Relaxed structures from a DFT study of the reaction Si-O + NH3 → Si-NH2 + H-O of one molecule with one Si-O bond in amorphous SiO2

They can include metastable forms, forms that only their symmetry keeps from distorting, and reference structures, such as a clean host or a free molecule. Many lattices were held, and may come from another functional. Learned potentials proposed many of the starting structures, and made any amorphous part.

A cell of the film with the gas or its products, at a minimum along the reaction's path (3 H, 1 N, 72 O and 36 Si atoms), relaxed in r2SCAN+rVV10:
112
Lattice="11.7281 0.0129 -0.0083 0.0129 11.4017 0.174 -0.0083 0.174 11.5722" pbc="T T T"
Si 3.396 1.779 0.18
O 2.453 0.479 0.285
Si 11.461 8.76 0.256
Si 2.328 10.27 0.294
O 3.745 5.174 0.432
O 0.753 9.96 0.537
Si 5.373 5.311 0.678
O 8.842 6.451 0.787
O 7.8 11.141 0.901
O 11.284 3.311 1.011
H 7.596 4.13 1.013
O 3.161 9.415 1.398
O 5.804 9.451 1.482
O 3.822 2.342 1.646
N 6.875 4.515 1.633
O 10.854 8.049 1.592
Si 9.352 7.5 1.914
Si 7.292 9.954 1.875
O 8.316 8.723 1.994
H 6.523 3.707 2.164
O 5.063 6.043 2.21
H 7.315 5.132 2.317
Si 4.444 9.734 2.325
Si 0.002 3.653 2.524
O 1.527 3.195 2.743
O 4.305 11.294 2.672
Si 4.416 1.431 2.841
O 11.598 5.25 2.908
O 6.011 1.733 3.023
O 8.628 1.385 3.289
O 9.409 6.648 3.298
O 7.146 10.639 3.339
O 10.722 2.86 3.47
Si 7.183 0.763 3.647
Si 4.704 5.622 3.713
O 4.515 9.008 3.75
O 3.734 4.332 3.765
Si 2.609 3.202 3.954
Si 10.73 6.025 4.035
O 3.467 1.817 4.093
Si 9.33 2.558 4.171
O 8.216 3.756 4.172
O 6.141 5.339 4.448
O 3.933 6.703 4.626
O 11.426 7.274 4.809
Si 4.051 8.237 5.08
O 6.977 0.751 5.236
Si 7.179 4.425 5.249
O 10.371 4.963 5.222
O 1.7 3.347 5.279
O 2.613 8.809 5.569
O 9.616 2.103 5.687
O 6.331 3.245 5.956
O 9.548 8.796 5.989
Si 10.86 7.865 6.223
O 8.049 5.257 6.344
O 5.089 8.37 6.318
Si 6.546 1.722 6.448
Si 9.646 5.258 6.663
Si 1.957 3.648 6.832
O 2.214 5.241 6.942
O 9.297 11.12 6.876
O 5.165 1.13 6.99
Si 9.253 1.272 7.03
O 0.36 8.607 6.953
Si 1.961 8.801 7.05
O 10.257 6.667 7.143
Si 8.779 9.633 7.147
O 7.166 9.544 7.229
O 3.251 2.879 7.351
O 7.763 1.694 7.52
O 0.705 3.209 7.736
Si 5.768 8.849 7.703
O 9.971 4.177 7.803
O 2.271 10.171 7.839
O 2.723 7.62 7.895
O 10.359 1.628 8.144
Si 4.263 1.898 8.091
Si 2.271 6.123 8.285
Si 10.998 3.087 8.418
O 4.813 9.887 8.517
O 9.33 9.124 8.589
O 6.07 7.619 8.736
O 3.466 0.743 8.885
O 0.764 6.258 8.855
O 5.297 2.775 8.972
Si 3.388 10.53 8.962
O 3.146 5.369 9.422
O 7.969 6.172 9.912
O 11.134 3.255 10.011
O 8.517 11.186 10.024
Si 6.825 7.323 10.148
Si 8.882 9.601 10.063
O 10.524 6.096 10.444
Si 0.354 6.381 10.403
O 2.876 10.009 10.406
Si 5.817 2.682 10.508
O 7.283 2.009 10.632
O 7.605 8.717 10.561
O 2.703 3.152 10.902
Si 2.742 4.785 10.905
Si 9.08 5.77 11.005
O 0.588 7.872 10.965
O 10.139 9.433 11.045
Si 8.291 0.837 11.071
O 4.837 1.546 11.158
O 5.702 4.122 11.188
O 1.25 5.336 11.245
Si 10.289 3.098 11.378
O 9.053 4.184 11.369
O 5.91 6.766 11.354
O 9.658 1.613 11.505

A cell of the film with the gas or its products, at a minimum along the reaction's path (3 H, 1 N, 72 O and 36 Si atoms), relaxed in r2SCAN+rVV10:
112
Lattice="11.7281 0.0129 -0.0083 0.0129 11.4017 0.174 -0.0083 0.174 11.5722" pbc="T T T"
Si 3.551 1.74 0.11
O 2.548 0.481 0.252
Si 2.356 10.271 0.348
O 3.955 5.156 0.446
Si 11.551 8.678 0.388
O 0.773 9.96 0.566
O 7.856 11.03 0.816
O 11.277 3.324 1.027
Si 5.286 5.872 0.999
O 8.896 6.369 0.955
N 6.473 4.684 1.415
O 3.143 9.442 1.503
O 5.758 9.502 1.522
O 3.924 2.321 1.576
O 10.823 8.136 1.741
Si 7.288 9.926 1.845
H 6.129 3.853 1.898
H 7.3 5.014 1.906
Si 9.35 7.492 2.029
O 8.234 8.642 2.007
O 4.851 6.579 2.408
Si 4.431 9.766 2.425
Si 11.729 3.671 2.527
O 1.543 3.23 2.713
Si 4.461 1.475 2.84
O 4.27 11.317 2.811
O 11.575 5.253 2.935
O 6.062 1.731 2.965
O 8.668 1.394 3.278
O 7.207 10.644 3.289
O 9.418 6.694 3.439
O 10.755 2.858 3.515
Si 7.221 0.764 3.595
O 3.674 4.523 3.635
Si 4.643 5.793 3.827
O 4.517 9.018 3.841
Si 2.628 3.329 3.914
O 3.551 1.996 4.071
O 8.213 3.799 4.085
Si 10.741 6.006 4.103
Si 9.321 2.592 4.158
O 6.105 5.379 4.407
O 3.897 6.742 4.883
O 11.485 7.223 4.885
O 6.963 0.705 5.173
O 1.725 3.481 5.243
Si 7.151 4.422 5.166
Si 4.038 8.313 5.202
O 10.368 4.928 5.272
O 2.598 8.908 5.644
O 9.509 2.158 5.702
O 6.303 3.212 5.834
O 9.56 8.799 5.95
Si 6.444 1.679 6.344
O 8.002 5.228 6.302
Si 10.847 7.847 6.253
O 5.1 8.449 6.407
O 4.998 1.08 6.74
Si 9.586 5.247 6.682
Si 1.865 3.658 6.833
O 9.315 11.126 6.859
Si 9.149 1.274 7.016
O 0.329 8.588 7.014
O 2.122 5.231 7.068
Si 1.923 8.8 7.111
Si 8.811 9.634 7.128
O 10.194 6.661 7.155
O 7.2 9.58 7.283
O 3.123 2.833 7.361
O 7.621 1.603 7.462
O 0.562 3.174 7.635
Si 5.812 8.889 7.78
Si 4.17 1.789 7.941
O 9.878 4.212 7.873
O 2.712 7.61 7.908
O 2.228 10.133 7.952
O 10.206 1.658 8.166
Si 10.903 3.088 8.427
Si 2.264 6.139 8.382
O 9.405 9.042 8.521
O 4.836 9.9 8.598
O 5.34 2.541 8.74
O 6.139 7.654 8.804
O 3.428 0.699 8.861
Si 3.384 10.486 9.028
O 0.802 6.299 9.055
O 3.242 5.446 9.474
O 11.13 3.22 10.017
Si 9.079 9.494 10.029
O 8.896 11.092 10.028
O 7.989 6.219 10.094
Si 5.98 2.436 10.216
Si 6.884 7.412 10.229
O 7.406 1.717 10.351
O 2.922 9.958 10.483
O 6.057 3.969 10.636
Si 0.443 6.286 10.625
O 7.719 8.779 10.573
O 10.602 6.024 10.673
O 2.932 3.149 10.83
Si 2.919 4.769 10.927
Si 8.445 0.712 11.023
O 10.323 9.136 10.96
O 4.973 1.466 11.07
Si 9.103 5.72 11.152
O 1.406 5.201 11.341
O 0.764 7.699 11.337
Si 10.286 3.078 11.398
O 9.03 4.12 11.383
H 6.497 4.217 11.5
O 5.88 7.075 11.463
O 9.701 1.581 11.574

A cell of the film after the reaction (3 H, 1 N, 72 O and 36 Si atoms), relaxed in r2SCAN+rVV10:
112
Lattice="11.7281 0.0129 -0.0083 0.0129 11.4017 0.174 -0.0083 0.174 11.5722" pbc="T T T"
Si 3.543 1.745 0.119
O 2.539 0.487 0.275
O 3.936 5.173 0.448
Si 11.551 8.683 0.376
Si 2.359 10.276 0.36
O 0.779 9.956 0.582
O 7.861 11.032 0.819
O 11.274 3.32 1.03
Si 5.273 5.879 1
O 8.884 6.359 0.955
N 6.46 4.689 1.41
O 3.154 9.444 1.506
O 5.771 9.493 1.53
O 3.946 2.325 1.578
O 10.837 8.104 1.721
Si 7.301 9.922 1.848
H 6.119 3.859 1.894
H 7.289 5.02 1.897
Si 9.357 7.481 2.021
O 8.255 8.643 2.003
O 4.847 6.584 2.413
Si 4.442 9.764 2.429
Si 0.009 3.653 2.537
O 1.553 3.222 2.703
Si 4.481 1.476 2.84
O 4.289 11.319 2.809
O 11.586 5.247 2.939
O 6.082 1.727 2.966
O 8.687 1.383 3.289
O 7.222 10.637 3.293
O 9.425 6.686 3.433
O 10.77 2.852 3.522
Si 7.237 0.757 3.6
O 3.67 4.528 3.639
Si 4.648 5.793 3.83
O 4.518 9.02 3.847
Si 2.634 3.324 3.909
O 3.568 1.998 4.069
O 8.224 3.791 4.084
Si 10.748 6.003 4.102
Si 9.335 2.587 4.165
O 6.112 5.368 4.396
O 3.917 6.742 4.895
O 11.484 7.225 4.884
O 6.972 0.698 5.176
O 1.724 3.466 5.234
Si 7.158 4.415 5.161
Si 4.042 8.315 5.208
O 10.375 4.927 5.273
O 2.597 8.9 5.648
O 9.518 2.16 5.711
O 6.308 3.206 5.828
O 9.559 8.804 5.953
Si 6.449 1.675 6.344
O 8.005 5.222 6.298
Si 10.844 7.849 6.252
O 5.101 8.464 6.414
O 5.002 1.075 6.736
Si 9.588 5.246 6.68
Si 1.866 3.651 6.822
O 9.323 11.128 6.868
Si 9.153 1.276 7.024
O 0.327 8.587 7.015
O 2.122 5.225 7.051
Si 1.921 8.793 7.115
Si 8.814 9.637 7.135
O 10.188 6.664 7.152
O 3.131 2.836 7.35
O 7.204 9.587 7.293
O 7.624 1.604 7.465
O 0.567 3.167 7.631
Si 5.813 8.898 7.787
Si 4.17 1.788 7.933
O 9.886 4.216 7.874
O 2.704 7.599 7.912
O 2.23 10.123 7.958
O 10.204 1.663 8.179
Si 10.91 3.091 8.428
Si 2.255 6.125 8.372
O 9.408 9.044 8.529
O 4.838 9.909 8.608
O 5.341 2.537 8.735
O 3.417 0.703 8.85
O 6.134 7.659 8.806
O 0.785 6.271 9.032
Si 3.383 10.49 9.032
O 3.226 5.433 9.471
O 11.141 3.229 10.018
Si 9.068 9.504 10.031
O 8.858 11.099 10.014
O 7.972 6.211 10.095
Si 5.964 2.438 10.217
Si 6.876 7.412 10.232
O 7.395 1.735 10.373
O 2.923 9.974 10.491
O 6.021 3.971 10.641
Si 0.428 6.291 10.603
O 7.718 8.774 10.579
O 10.586 6.04 10.664
O 2.911 3.155 10.852
Si 2.901 4.776 10.932
Si 8.437 0.717 11.022
O 10.312 9.183 10.975
O 4.952 1.461 11.058
Si 9.092 5.716 11.148
O 1.389 5.219 11.341
O 0.753 7.721 11.28
Si 10.29 3.076 11.395
O 9.031 4.116 11.376
H 6.469 4.222 11.501
O 5.868 7.081 11.464
O 9.705 1.577 11.56

A cell of the film with the gas or its products, at a minimum along the reaction's path (3 H, 1 N, 72 O and 36 Si atoms), relaxed in r2SCAN+rVV10:
112
Lattice="11.5768 0.2785 -0.1733 0.2785 11.6497 -0.3982 -0.1733 -0.3982 12.0152" pbc="T T T"
O 2.889 7.271 -0.139
O 5.188 8.736 -0.057
Si 5.308 3.182 0.038
Si 1.301 6.912 0.004
O 0.323 8.219 0.111
Si 11.153 0.322 0.252
Si 0.359 2.977 0.607
Si 3.858 8.254 0.727
O 4.263 4.162 0.832
O 2.935 9.625 0.815
O 10.849 10.797 0.797
O 11.486 1.764 0.896
O 9.408 8.464 0.97
Si 10.875 9.192 1.001
O 5.973 2.199 1.142
O 10.942 4.353 1.056
O 1.854 3.168 1.176
O 1.21 6.214 1.44
Si 3.175 3.667 1.946
O 7.088 7.452 2.019
O 9.338 6.075 2.125
O 4.384 7.626 2.126
Si 8.695 7.557 2.144
H 3.281 10.747 2.269
Si 10.466 4.978 2.458
Si 5.386 1.791 2.617
O 11.356 9.046 2.551
O 3.851 2.412 2.727
O 5.293 0.218 2.83
Si 5.804 7.904 2.934
O 2.761 4.835 2.998
Si 1.534 5.902 2.978
O 5.899 9.495 3.103
N 3.383 11.163 3.209
O 9.916 3.757 3.322
H 2.963 0.523 3.488
O 0.127 5.295 3.509
O 9.064 8.248 3.577
O 6.283 2.585 3.701
O 1.886 7.217 3.837
H 2.628 10.779 3.783
Si 5.214 10.818 3.775
Si 10.393 9.123 3.871
O 9.928 10.633 4.174
O 5.854 7.056 4.314
O 9.326 1.635 4.574
Si 9.503 3.236 4.766
O 11.297 8.466 5.034
O 5.875 0.08 5.146
Si 6.554 3.343 5.091
O 8.071 3.907 5.111
O 4.544 9.949 5.118
Si 1.315 7.899 5.198
O 5.543 4.591 5.26
O 2.044 9.323 5.42
Si 9.466 0.302 5.469
Si 5.662 6.164 5.65
O 10.592 3.632 5.927
Si 3.329 10.032 6.135
O 10.811 0.481 6.348
O 6.434 2.309 6.337
O 8.153 0.212 6.423
Si 6.591 0.696 6.411
O 4.286 6.642 6.363
O 1.62 6.845 6.369
O 6.906 6.285 6.694
O 2.649 -0.061 6.799
Si 2.911 6.294 7.151
O 2.784 4.71 7.346
Si 10.307 3.863 7.528
O 9.104 4.916 7.54
O 3.556 9.348 7.575
O 5.893 0.2 7.785
Si 10.931 1.04 7.859
O 3.295 2.26 7.863
Si 7.907 5.907 7.913
Si 2.459 0.899 8.079
O 9.989 2.356 8.087
O 0.883 1.197 8.3
O 8.559 7.3 8.433
O 7.174 9.572 8.35
O 10.718 11.461 8.377
Si 3.291 3.731 8.524
O 11.483 4.445 8.488
O 2.88 7.022 8.603
Si 6.778 11.11 8.678
Si 3.521 8.474 8.919
O 4.737 4.212 9.042
O 7.156 5.12 9.108
Si 8.131 8.613 9.256
O 3.007 0.203 9.424
O 5.046 8.225 9.353
O 7.879 0.185 9.524
Si 9.583 11.161 9.478
O 9.403 9.544 9.67
O 2.265 3.785 9.768
O 5.697 11.203 9.873
Si 5.896 4.75 10.028
Si 0.711 4.085 10.072
O 2.699 9.178 10.121
Si 4.053 0.334 10.64
O 7.313 8.124 10.58
Si 5.763 7.688 10.692
O 5.512 6.101 10.823
O 0.627 5.513 10.857
O 4.317 1.879 10.982
O 0.171 2.868 11.019
O 9.816 0.22 11.212
O 6.192 3.645 11.183
Si 2.515 10.093 11.443
O 1.047 10.726 11.389
O 3.631 11.262 11.508

A cell of the film with the gas or its products, at a minimum along the reaction's path (3 H, 1 N, 72 O and 36 Si atoms), relaxed in r2SCAN+rVV10:
112
Lattice="11.5768 0.2785 -0.1733 0.2785 11.6497 -0.3982 -0.1733 -0.3982 12.0152" pbc="T T T"
O 2.955 7.301 -0.151
O 5.243 8.767 -0.063
Si 1.357 6.964 -0.049
Si 5.328 3.12 0.092
O 0.373 8.259 0.058
Si 11.263 0.326 0.475
Si 0.251 3.107 0.525
Si 3.909 8.298 0.727
O 10.643 10.699 0.665
O 11.348 1.942 0.829
O 4.26 4.118 0.821
O 2.987 9.646 0.812
O 9.474 8.249 0.934
Si 10.85 9.137 0.926
O 10.887 4.522 1.006
O 1.773 3.294 1.06
O 5.811 2.05 1.235
O 1.227 6.258 1.381
Si 3.09 3.7 1.878
O 7.113 7.418 2.005
O 4.439 7.665 2.132
N 0.986 11.575 2.061
Si 8.716 7.503 2.177
H 1.313 10.64 2.312
O 9.256 5.998 2.363
H 1.512 0.557 2.469
Si 10.495 4.986 2.49
O 11.373 9.066 2.485
Si 5.131 1.752 2.702
O 3.641 2.409 2.698
O 2.766 4.884 2.938
Si 1.556 5.965 2.919
Si 5.855 7.843 2.946
O 4.905 0.198 3.121
H 0.075 0.24 3.198
O 6.051 9.419 3.23
O 10.114 3.664 3.303
O 0.159 5.37 3.485
O 9.075 8.339 3.537
O 6.089 2.498 3.759
O 1.943 7.284 3.761
Si 10.458 9.125 3.837
Si 5.528 10.775 3.902
O 10.109 10.642 4.246
O 5.905 6.975 4.316
O 9.469 1.575 4.585
Si 9.585 3.187 4.726
O 6.688 11.456 4.771
O 8.1 3.808 4.932
O 4.336 10.355 4.909
O 11.346 8.407 4.974
Si 6.582 3.27 5.08
Si 1.364 7.857 5.168
O 5.615 4.533 5.35
O 2.085 9.257 5.514
Si 9.685 0.303 5.556
Si 5.712 6.121 5.686
O 10.606 3.639 5.916
Si 3.277 10.165 6.112
O 6.573 2.205 6.303
O 4.328 6.642 6.34
O 1.656 6.71 6.253
O 11.03 0.551 6.409
Si 6.868 0.624 6.47
O 8.443 0.257 6.601
O 6.925 6.283 6.759
O 2.498 0.004 6.873
Si 2.947 6.324 7.131
Si 10.33 3.875 7.515
O 2.886 4.764 7.457
O 9.077 4.867 7.513
O 3.799 9.479 7.494
O 6.071 0.149 7.789
O 3.333 2.29 7.918
Si 10.997 1.072 7.953
Si 7.929 5.877 7.973
O 10.033 2.383 8.108
Si 2.457 0.958 8.169
O 11.521 4.527 8.409
O 7.285 9.533 8.361
O 10.747 11.458 8.388
O 0.912 1.288 8.498
O 2.848 7.221 8.476
O 8.627 7.245 8.496
Si 3.346 3.747 8.616
Si 6.896 11.065 8.723
Si 3.619 8.593 8.852
O 4.783 4.183 9.188
O 7.202 5.076 9.179
O 5.096 8.168 9.334
Si 8.232 8.587 9.295
O 3.081 0.205 9.439
Si 9.704 11.136 9.587
O 7.963 0.128 9.658
O 9.507 9.503 9.711
O 2.265 3.784 9.81
O 5.749 11.138 9.857
Si 0.71 4.164 10.017
Si 5.966 4.724 10.147
O 2.819 9.293 10.079
Si 4.137 0.313 10.643
O 7.363 8.133 10.601
Si 5.814 7.69 10.699
O 0.685 5.609 10.771
O 4.442 1.861 10.936
O 0.05 3.009 10.946
O 5.597 6.101 10.9
O 10.001 0.2 11.267
O 6.258 3.626 11.325
Si 2.584 10.139 11.46
O 1.12 10.77 11.455
O 3.719 11.3 11.541

A cell of the film after the reaction (3 H, 1 N, 72 O and 36 Si atoms), relaxed in r2SCAN+rVV10:
112
Lattice="11.5768 0.2785 -0.1733 0.2785 11.6497 -0.3982 -0.1733 -0.3982 12.0152" pbc="T T T"
O 2.861 7.239 -0.067
Si 5.261 3.398 -0.024
Si 1.27 6.897 0.023
O 5.141 8.701 -0.048
O 0.282 8.203 0.083
Si 11.069 0.335 0.319
Si 0.325 2.953 0.676
O 4.08 4.282 0.693
Si 3.817 8.256 0.766
O 10.76 10.765 0.803
O 9.359 8.42 0.936
O 2.884 9.605 0.891
O 11.341 1.783 0.974
Si 10.825 9.158 0.975
O 6.195 2.811 1.148
O 10.919 4.362 1.084
O 1.808 3.07 1.3
O 1.116 6.209 1.459
Si 3.156 3.703 1.912
O 7.054 7.409 2.012
Si 8.663 7.539 2.135
H 5.156 11.637 2.108
O 5.658 0.488 2.161
O 9.313 6.065 2.165
O 4.37 7.651 2.165
Si 5.583 2.06 2.453
Si 10.438 4.965 2.493
O 11.315 8.979 2.518
O 4.022 2.552 2.652
H 3.264 10.484 2.786
O 2.74 4.856 2.978
Si 1.49 5.889 2.985
Si 5.793 7.775 2.975
N 3.92 11.08 3.282
O 9.872 3.755 3.361
O 5.958 9.315 3.424
O 0.104 5.267 3.549
O 9.006 8.27 3.553
O 6.405 2.575 3.733
O 1.86 7.197 3.842
Si 10.366 9.102 3.84
H 3.188 0.289 3.979
O 9.967 10.631 4.129
O 5.782 6.829 4.277
Si 5.135 10.406 4.271
O 9.341 1.625 4.62
O 6.096 11.61 4.722
Si 9.52 3.222 4.817
O 11.244 8.422 5.01
Si 6.593 3.294 5.151
O 8.097 3.883 5.232
Si 1.272 7.921 5.166
O 1.958 9.379 5.286
O 5.534 4.483 5.402
Si 9.479 0.263 5.466
O 4.551 9.674 5.608
Si 5.649 6.074 5.697
O 10.629 3.611 5.959
Si 3.102 9.996 6.244
O 6.447 2.196 6.326
O 8.133 0.1 6.368
O 10.796 0.426 6.388
Si 6.584 0.596 6.38
O 1.644 6.974 6.404
O 4.306 6.587 6.45
O 6.966 6.308 6.624
O 2.621 -0.059 6.797
Si 2.88 6.313 7.182
O 2.609 4.736 7.293
Si 10.326 3.837 7.558
O 9.157 4.931 7.566
O 2.969 9.352 7.701
O 5.865 0.134 7.75
O 3.215 2.276 7.753
Si 10.917 1.002 7.891
Si 7.948 5.932 7.862
Si 2.445 0.903 8.082
O 9.978 2.326 8.097
O 7.165 9.567 8.307
O 0.869 1.149 8.35
Si 3.21 3.741 8.412
O 8.586 7.32 8.41
O 10.718 11.426 8.419
O 11.498 4.383 8.537
O 2.874 6.953 8.68
Si 6.773 11.101 8.662
O 4.696 4.236 8.781
O 7.119 5.17 9.012
Si 3.262 8.491 9.015
Si 8.101 8.612 9.231
O 3.08 0.271 9.417
O 4.835 8.555 9.362
O 7.881 0.184 9.469
Si 9.558 11.151 9.499
O 2.294 3.753 9.746
O 9.349 9.54 9.714
Si 5.768 4.87 9.804
O 5.742 11.235 9.889
Si 0.743 4.042 10.109
O 2.424 9.081 10.256
O 5.267 6.243 10.466
O 7.186 8.129 10.489
Si 5.608 7.81 10.576
Si 4.083 0.322 10.681
O 0.65 5.481 10.87
O 6.029 3.847 11.013
O 4.36 1.834 11.133
O 0.223 2.839 11.085
O 9.767 0.221 11.235
Si 2.432 10.077 11.537
O 1.016 10.814 11.527
O 3.626 11.159 11.464

A cell of the film with the gas or its products, at a minimum along the reaction's path (3 H, 1 N, 72 O and 36 Si atoms), relaxed in r2SCAN+rVV10:
112
Lattice="11.7281 0.0129 -0.0083 0.0129 11.4017 0.174 -0.0083 0.174 11.5722" pbc="T T T"
O 2.412 0.579 0.245
Si 3.375 1.865 0.215
O 9.295 3.919 0.155
Si 2.307 10.374 0.193
O 3.569 5.321 0.42
Si 11.392 8.851 0.357
Si 5.189 5.451 0.478
O 0.747 10.023 0.464
O 11.606 3.069 0.984
O 9.032 6.447 0.992
O 7.868 11.119 1.016
O 3.172 9.506 1.264
O 5.799 9.488 1.478
O 3.798 2.456 1.67
O 10.812 8.292 1.774
Si 7.274 9.95 1.959
O 5.426 5.769 2.065
Si 9.378 7.563 2.083
O 8.226 8.674 2.127
Si 4.413 9.856 2.239
Si 0.132 3.622 2.484
O 4.297 11.427 2.503
O 11.597 5.246 2.734
Si 4.479 1.522 2.807
O 1.656 3.336 2.873
O 6.074 1.749 3.006
O 8.685 1.297 3.312
O 10.84 2.782 3.377
O 7.088 10.634 3.419
O 9.507 6.721 3.466
Si 4.966 5.608 3.616
Si 7.2 0.772 3.677
O 4.406 9.231 3.71
O 3.932 4.384 3.812
Si 2.776 3.282 4.037
O 8.394 3.765 3.995
Si 10.896 6.036 3.97
O 3.59 1.868 4.118
Si 9.439 2.516 4.069
O 6.369 5.453 4.415
O 4.201 6.823 4.354
O 11.598 7.296 4.749
Si 4.107 8.302 4.98
Si 7.41 4.452 5.085
O 10.697 4.897 5.128
O 6.982 0.801 5.27
O 1.923 3.412 5.397
O 2.628 8.692 5.524
O 9.72 2.148 5.616
O 6.531 3.342 5.864
O 9.593 8.764 6.01
Si 10.972 7.897 6.139
O 8.35 5.204 6.184
O 5.106 8.495 6.245
Si 6.677 1.849 6.453
Si 9.94 5.182 6.534
O 9.309 11.158 6.767
Si 2.094 3.784 6.942
O 0.396 8.732 6.887
Si 9.375 1.306 6.954
O 2.083 5.405 7
O 10.466 6.625 7.024
Si 2.002 8.901 7
O 5.309 1.399 7.122
Si 8.841 9.676 7.134
O 7.23 9.494 7.255
O 7.925 1.804 7.495
O 3.488 3.243 7.505
H 7.866 7.284 7.523
O 10.202 4.15 7.728
Si 5.726 8.957 7.68
O 2.348 10.331 7.675
O 0.915 3.169 7.855
O 10.531 1.583 8.042
O 2.679 7.77 7.972
H 7.76 5.797 8.149
Si 4.404 2.148 8.222
Si 2.158 6.294 8.346
Si 11.152 3.029 8.421
N 7.99 6.763 8.389
O 4.847 10.125 8.398
H 8.988 6.769 8.618
O 9.434 9.263 8.593
O 3.501 0.949 8.839
O 5.793 7.75 8.757
O 0.659 6.46 8.923
Si 3.409 10.733 8.851
O 5.413 2.973 9.201
O 3.009 5.472 9.452
O 11.134 3.192 10.012
Si 6.854 7.195 9.951
Si 8.863 9.602 10.075
O 8.394 11.169 10.095
O 2.829 10.188 10.27
O 10.318 6.081 10.378
Si 0.156 6.41 10.446
O 7.714 5.808 10.479
O 7.69 8.55 10.455
Si 5.893 2.76 10.744
O 7.338 2.053 10.845
O 2.707 3.236 10.91
Si 2.58 4.855 10.905
O 5.667 6.837 11.098
O 10.082 9.502 11.116
Si 8.324 0.815 11.173
O 4.837 1.62 11.239
O 1.057 5.305 11.219
O 0.411 7.823 11.159
Si 9.056 5.634 11.305
O 9.761 1.504 11.516
Si 10.44 2.979 11.46
O 5.782 4.151 11.58

A cell of the film with the gas or its products, at a minimum along the reaction's path (3 H, 1 N, 72 O and 36 Si atoms), relaxed in r2SCAN+rVV10:
112
Lattice="11.7281 0.0129 -0.0083 0.0129 11.4017 0.174 -0.0083 0.174 11.5722" pbc="T T T"
Si 3.536 1.933 0.139
O 2.635 0.584 0.192
Si 11.544 8.887 0.217
Si 2.438 10.384 0.232
O 3.649 5.416 0.404
Si 5.259 5.505 0.484
O 0.853 10.084 0.477
O 8.901 6.536 0.916
O 7.873 11.202 0.894
O 11.31 3.442 0.998
O 3.253 9.537 1.364
O 5.887 9.478 1.527
O 3.909 2.513 1.619
O 10.952 8.164 1.558
Si 7.368 10.039 1.89
Si 9.463 7.625 1.976
O 8.428 8.845 2.04
O 5.518 5.736 2.074
O 4.436 0.089 2.313
Si 4.519 9.907 2.301
Si 0.067 3.747 2.502
O 1.603 3.303 2.653
Si 4.528 1.596 2.789
O 11.673 5.336 2.918
O 6.102 1.864 3.079
O 8.719 1.425 3.322
O 7.188 10.738 3.34
O 9.558 6.827 3.382
O 10.824 2.922 3.46
Si 4.914 5.617 3.58
Si 7.247 0.857 3.657
O 3.804 4.457 3.691
O 4.499 9.355 3.807
Si 2.679 3.316 3.868
O 3.535 1.932 4.037
Si 10.846 6.11 4.069
Si 9.429 2.619 4.157
O 8.325 3.819 4.167
O 4.17 6.898 4.212
O 6.219 5.406 4.507
O 11.581 7.315 4.877
Si 4.132 8.313 4.97
O 1.731 3.521 5.166
Si 7.284 4.473 5.228
O 10.463 5.032 5.238
O 7.029 0.796 5.252
O 2.651 8.68 5.532
O 9.727 2.174 5.68
O 6.441 3.308 5.979
O 9.645 8.856 5.984
O 8.124 5.315 6.348
Si 10.95 7.925 6.251
O 5.138 8.369 6.251
Si 6.621 1.774 6.452
Si 1.988 3.723 6.737
Si 9.72 5.326 6.665
O 2.321 5.298 6.931
O 9.386 11.18 6.857
Si 9.368 1.329 7.008
O 0.432 8.674 6.998
Si 2.042 8.816 7.025
O 5.284 1.233 7.115
O 7.223 9.619 7.102
Si 8.839 9.699 7.111
O 3.214 2.801 7.154
O 10.309 6.736 7.162
O 7.872 1.758 7.502
Si 5.838 8.92 7.606
O 0.735 3.336 7.666
O 2.388 10.217 7.738
O 9.997 4.239 7.817
O 2.776 7.669 7.936
O 10.457 1.693 8.134
Si 4.226 1.991 8.084
Si 2.291 6.173 8.28
Si 11.065 3.167 8.408
H 7.468 3.304 8.441
O 4.893 9.95 8.439
O 9.319 9.203 8.583
H 6.726 4.764 8.662
O 6.199 7.721 8.662
O 0.767 6.306 8.818
O 3.481 0.789 8.856
Si 3.462 10.581 8.902
O 4.993 3.042 9.007
N 7.161 3.979 9.146
O 3.132 5.429 9.44
H 8.001 4.314 9.601
O 11.191 3.342 9.999
O 8.609 11.317 10.012
O 7.985 6.368 10.052
Si 6.846 7.53 10.144
Si 8.933 9.733 10.059
O 2.959 10.05 10.349
Si 5.995 3.012 10.358
O 10.505 6.313 10.449
Si 0.344 6.52 10.358
O 7.319 2.062 10.625
O 7.617 8.907 10.582
Si 2.661 4.893 10.917
O 0.653 8.009 10.886
O 2.68 3.283 10.968
O 10.199 9.538 11.023
Si 8.337 0.939 11.083
O 4.979 1.865 11.092
Si 9.116 5.921 11.114
O 1.178 5.452 11.234
O 5.781 6.999 11.24
O 9.11 4.314 11.318
Si 10.326 3.211 11.367
O 5.864 4.331 11.389
O 9.702 1.728 11.519
